Relaxed surfaces of MnPO4CH5 (Pmn21)

Miller indices refer to the conventional cell with roughly a = 5.8 Å, b = 8.7 Å, c = 4.9 Å. A slab's termination, or an adsorbate's site, needn't be the most stable one. Unless it was free, the lattice is the bulk crystal's, which may come from another functional.

A (010) slab (4 C, 20 H, 4 Mn, 16 O and 4 P atoms), relaxed in r2SCAN+rVV10+U:
48
Lattice="4.824 0 0 0 5.7892 0 0 0 30.7522" pbc="T T F"
H 4.631 2.005 7.145
H 4.631 3.784 7.145
H 3.115 2.895 7.443
C 4.195 2.895 7.6
O 1.581 0 9.25
H 2.17 0.774 9.309
H 2.17 5.015 9.309
P 4.532 2.895 9.357
O 1.203 2.895 9.585
O 3.832 1.659 9.984
O 3.832 4.13 9.984
Mn 0.016 0 10.831
Mn 2.426 2.895 11.325
O 1.422 1.234 12.171
O 1.422 4.555 12.171
O 3.618 0 12.576
P 2.122 0 12.802
H 4.587 2.12 12.835
H 4.587 3.669 12.835
O 3.998 2.895 12.889
C 1.779 0 14.556
H 0.699 0 14.712
H 2.21 0.886 15.023
H 2.21 4.903 15.023
H 4.623 2.008 15.729
H 4.623 3.781 15.729
H 3.112 2.895 16.04
C 4.192 2.895 16.196
O 1.588 0 17.863
H 2.177 0.775 17.918
P 4.536 2.895 17.95
H 2.177 5.015 17.918
O 1.208 2.895 18.176
O 3.836 1.66 18.581
O 3.836 4.129 18.581
Mn 0.016 0 19.427
Mn 2.43 2.895 19.921
O 1.422 1.235 20.768
O 1.422 4.554 20.768
O 3.617 0 21.167
P 2.122 0 21.396
H 4.585 2.12 21.442
H 4.585 3.669 21.442
O 3.996 2.895 21.502
C 1.786 0 23.153
H 0.707 0 23.312
H 2.223 0.89 23.607
H 2.223 4.9 23.607
